Relaxed structures: Fd-3m LaPt2(110) on F-43m ZnSe(110)

1 cell of LaPt2(110) on 2 of ZnSe(110), with [1-10] along [001]; the film is strained by +2.3% and +2.3% in the plane and −1.8% along its normal. The learned potential PET-MAD placed the film on the substrate, for up to three pairs of terminations. DFT then relaxed up to 6 Å on each side of the interface, with the rest of the substrate held and the rest of the film rigid, and the same atoms of each slab alone.

The interface (10 La, 20 Pt, 20 Se and 20 Zn atoms), relaxed in r2SCAN+rVV10:
70
Lattice="0 5.6447 0 -7.9828 0 0 0 0 46.08" pbc="T T F"
Se -3.995 4.357 7.011
Se -0.003 4.357 7.011
Zn -5.992 3.236 7.644
Zn -2 3.236 7.644
Zn -3.991 5.633 9.08
Zn 0.001 5.633 9.08
Se -5.988 1.408 9.181
Se -1.996 1.408 9.181
Se -3.991 4.252 11.136
Se 0 4.252 11.136
Zn -5.986 2.833 11.18
Zn -1.994 2.833 11.18
Zn -3.991 0 13.149
Zn 0 0 13.149
Se -5.987 1.411 13.149
Se -1.996 1.411 13.149
Zn -5.987 2.822 15.145
Zn -1.996 2.822 15.145
Se -3.991 4.234 15.145
Se 0 4.234 15.145
Zn -3.991 0 17.141
Zn 0 0 17.141
Se -5.987 1.411 17.141
Se -1.996 1.411 17.141
Zn -5.987 2.822 19.136
Zn -1.996 2.822 19.136
Se -3.991 4.234 19.136
Se 0 4.234 19.136
Se -5.987 1.359 21.064
Se -1.979 1.368 21.076
Zn -7.974 5.591 21.197
Zn -3.979 5.624 21.183
Zn -5.988 2.889 22.897
Zn -2.032 2.915 22.921
Se -4.035 4.299 23.267
Se -0.013 4.252 23.263
Se -6.103 1.372 24.898
Se -2.447 1.503 24.859
Zn -3.061 3.931 25.838
Zn -0.277 1.276 25.881
La -6.761 4.136 26.24
La -4.335 1.231 27.279
Pt -1.408 2.712 27.547
Pt -1.445 5.391 27.467
Pt -3.712 4.056 28.288
Pt -7.284 1.175 28.41
Pt -5.402 2.63 29.84
La -0.201 4.045 29.781
Pt -5.394 5.453 29.86
La -2.33 1.227 29.993
Pt -3.356 4.038 31.102
Pt -7.354 1.228 31.187
La -4.403 1.217 32.507
Pt -1.384 2.63 32.504
La -6.354 4.042 32.505
Pt -1.39 5.454 32.505
Pt -7.373 1.218 33.857
Pt -3.381 4.036 33.858
La -2.449 1.222 35.236
Pt -5.376 2.63 35.193
La -0.337 4.044 35.235
Pt -5.379 5.452 35.194
Pt -7.337 1.218 36.496
Pt -3.419 4.037 36.498
Pt -1.387 2.635 37.731
Pt -1.392 5.459 37.729
La -4.187 1.236 38.466
La -6.595 4.058 38.465
Pt -7.122 1.236 39.059
Pt -3.662 4.06 39.06

The strained slab of Fd-3m LaPt2(110) alone (10 La and 20 Pt atoms), relaxed in r2SCAN+rVV10:
30
Lattice="0 5.6447 0 -7.9828 0 0 0 0 25.6" pbc="T T F"
La -4.119 1.223 6.905
La -6.563 4.045 6.905
Pt -1.347 2.632 7.278
Pt -1.35 5.454 7.278
Pt -7.119 1.218 7.966
Pt -3.561 4.041 7.966
Pt -5.338 2.627 9.493
Pt -5.341 5.449 9.493
La -2.337 1.216 9.682
La -0.36 4.039 9.682
Pt -7.301 1.217 10.851
Pt -3.379 4.039 10.851
La -4.365 1.216 12.216
Pt -1.345 2.629 12.214
La -6.315 4.041 12.216
Pt -1.351 5.454 12.215
Pt -7.335 1.217 13.567
Pt -3.343 4.035 13.568
La -2.41 1.222 14.946
Pt -5.337 2.629 14.903
La -0.298 4.043 14.945
Pt -5.34 5.451 14.904
Pt -7.298 1.217 16.206
Pt -3.381 4.036 16.208
Pt -1.349 2.634 17.441
Pt -1.354 5.458 17.439
La -4.149 1.235 18.176
La -6.556 4.057 18.175
Pt -7.083 1.235 18.769
Pt -3.624 4.059 18.77

The interface (10 La, 20 Pt, 20 Se and 20 Zn atoms), relaxed in r2SCAN+rVV10:
70
Lattice="0 5.6447 0 -7.9828 0 0 0 0 46.08" pbc="T T F"
Se -3.995 4.357 7.069
Se -0.003 4.357 7.069
Zn -5.992 3.236 7.701
Zn -2 3.236 7.701
Zn -3.991 5.633 9.138
Zn 0.001 5.633 9.138
Se -5.988 1.408 9.239
Se -1.996 1.408 9.239
Zn -5.986 2.833 11.237
Zn -1.994 2.833 11.237
Se -3.991 4.252 11.194
Se 0 4.252 11.194
Zn -3.991 0 13.207
Zn 0 0 13.207
Se -5.987 1.411 13.207
Se -1.996 1.411 13.207
Zn -5.987 2.822 15.203
Zn -1.996 2.822 15.203
Se -3.991 4.234 15.203
Se 0 4.234 15.203
Zn -3.991 0 17.198
Zn 0 0 17.198
Se -5.987 1.411 17.198
Se -1.996 1.411 17.198
Zn -5.987 2.822 19.194
Zn -1.996 2.822 19.194
Se -3.991 4.234 19.194
Se 0 4.234 19.194
Se -1.99 1.389 21.141
Zn -4.003 0.014 21.174
Se -5.987 1.424 21.194
Zn -7.964 5.633 21.225
Zn -1.958 2.903 23.022
Zn -6.044 2.847 23.177
Se -3.997 4.242 23.176
Se -7.969 4.298 23.277
Zn -3.811 0.207 24.973
Se -1.599 1.492 24.996
Se -5.886 1.469 25.202
Zn -0.044 4.86 25.807
Pt -2.429 0.031 27.019
La -3.229 2.95 26.996
Pt -6.455 3.053 27
La -5.528 0.119 28.074
Pt -0.408 4.298 28.345
Pt -0.566 1.443 28.495
Pt -2.673 5.425 29.606
Pt -6.516 2.791 29.655
La -1.823 2.728 30.72
Pt -4.637 1.305 30.98
Pt -4.627 4.144 31.025
La -7.638 5.574 30.959
Pt -6.603 2.735 32.286
Pt -2.613 5.561 32.285
Pt -0.621 1.33 33.641
La -3.634 2.738 33.642
Pt -0.615 4.151 33.639
La -5.584 5.563 33.641
Pt -6.57 2.738 35.001
Pt -2.644 5.56 35.003
La -1.617 2.742 36.188
La -7.603 5.565 36.191
Pt -4.614 1.326 36.368
Pt -4.606 4.149 36.367
Pt -6.353 2.743 37.951
Pt -2.873 5.566 37.956
Pt -0.621 1.333 38.575
Pt -0.619 4.155 38.576
La -3.437 2.755 39.019
La -5.793 5.573 39.022

The strained slab of Fd-3m LaPt2(110) alone (10 La and 20 Pt atoms), relaxed in r2SCAN+rVV10:
30
Lattice="0 5.6447 0 -7.9828 0 0 0 0 25.6" pbc="T T F"
La -2.92 2.915 6.758
Pt -2.522 0.079 6.874
Pt -5.748 2.935 7.044
La -5.327 0.074 7.97
Pt -0.535 1.421 8.309
Pt -0.501 4.241 8.295
Pt -6.53 2.803 9.522
Pt -2.61 5.609 9.494
La -1.789 2.804 10.62
La -7.579 5.625 10.801
Pt -4.618 1.381 10.874
Pt -4.628 4.216 10.877
Pt -6.613 2.786 12.157
Pt -2.622 5.613 12.157
Pt -0.63 1.382 13.512
La -3.644 2.789 13.513
Pt -0.625 4.202 13.511
La -5.594 5.614 13.512
Pt -6.58 2.79 14.872
Pt -2.654 5.611 14.875
La -1.627 2.794 16.06
La -7.612 5.616 16.062
Pt -4.624 1.378 16.239
Pt -4.616 4.201 16.239
Pt -6.363 2.794 17.823
Pt -2.882 5.617 17.828
Pt -0.63 1.384 18.447
Pt -0.629 4.206 18.447
La -3.447 2.806 18.891
La -5.803 5.624 18.894

The interface (10 La, 20 Pt, 20 Se and 20 Zn atoms), relaxed in r2SCAN+rVV10:
70
Lattice="0 5.6447 0 -7.9828 0 0 0 0 46.08" pbc="T T F"
Se -3.995 4.357 6.588
Se -0.003 4.357 6.588
Zn -5.992 3.236 7.221
Zn -2 3.236 7.221
Zn -3.991 5.633 8.657
Zn 0.001 5.633 8.657
Se -5.988 1.408 8.758
Se -1.996 1.408 8.758
Se -3.991 4.252 10.713
Se 0 4.252 10.713
Zn -5.986 2.833 10.757
Zn -1.994 2.833 10.757
Zn -3.991 0 12.726
Zn 0 0 12.726
Se -5.987 1.411 12.726
Se -1.996 1.411 12.726
Zn -5.987 2.822 14.722
Zn -1.996 2.822 14.722
Se -3.991 4.234 14.722
Se 0 4.234 14.722
Zn -3.991 0 16.718
Zn 0 0 16.718
Se -5.987 1.411 16.718
Se -1.996 1.411 16.718
Zn -5.987 2.822 18.714
Zn -1.996 2.822 18.714
Se -3.991 4.234 18.714
Se 0 4.234 18.714
Zn -3.99 0.084 20.64
Se -6.041 1.384 20.695
Se -1.953 1.389 20.683
Zn -0.021 5.535 20.815
Se -3.932 4.217 22.521
Zn -1.922 2.775 22.646
Zn -6.026 2.923 22.567
Se -0.026 4.285 22.95
Zn -4.322 5.323 24.613
Se -5.626 1.8 24.681
Se -2.018 1.417 24.791
Zn -7.726 1.286 25.726
La -1.5 4.171 26.022
Pt -5.051 3.888 26.45
La -4.136 1.261 27.447
Pt -7.226 2.74 27.727
Pt -7.308 5.462 27.666
Pt -1.393 1.32 28.796
Pt -5.322 4.289 29.009
La -0.684 4.132 29.974
La -6.419 1.347 30.262
Pt -3.419 2.722 30.272
Pt -3.394 5.574 30.316
Pt -1.36 1.321 31.546
Pt -5.398 4.13 31.616
La -4.362 1.326 32.923
Pt -7.382 2.738 32.922
La -2.412 4.146 32.924
Pt -7.376 5.559 32.921
Pt -1.39 1.32 34.275
Pt -5.382 4.147 34.275
La -6.366 1.328 35.523
La -0.433 4.151 35.53
Pt -3.373 2.731 35.633
Pt -3.367 5.56 35.635
Pt -5.325 4.146 36.925
Pt -1.656 1.329 37.24
Pt -7.412 2.724 37.945
Pt -7.404 5.583 37.944
La -2.162 4.162 38.484
La -4.621 1.342 38.565
Pt -4.825 4.169 39.482

The strained slab of Fd-3m LaPt2(110) alone (10 La and 20 Pt atoms), relaxed in r2SCAN+rVV10:
30
Lattice="0 5.6447 0 -7.9828 0 0 0 0 26.88" pbc="T T F"
Pt -4.844 4.152 6.901
La -4.622 1.327 7.889
La -2.248 4.15 7.936
Pt -7.448 2.713 8.392
Pt -7.444 5.581 8.392
Pt -1.683 1.322 9.12
Pt -5.403 4.144 9.461
Pt -3.426 2.728 10.716
Pt -3.425 5.559 10.716
La -6.4 1.323 10.808
La -0.45 4.145 10.814
Pt -1.394 1.321 12.01
Pt -5.377 4.143 12.11
La -4.386 1.323 13.429
Pt -7.405 2.735 13.429
La -2.435 4.143 13.43
Pt -7.399 5.556 13.427
Pt -1.413 1.317 14.781
Pt -5.405 4.144 14.781
La -6.389 1.325 16.029
La -0.456 4.148 16.036
Pt -3.397 2.728 16.139
Pt -3.39 5.557 16.141
Pt -5.348 4.143 17.431
Pt -1.679 1.327 17.747
Pt -7.435 2.721 18.451
Pt -7.427 5.58 18.451
La -2.185 4.159 18.99
La -4.645 1.339 19.072
Pt -4.848 4.166 19.989
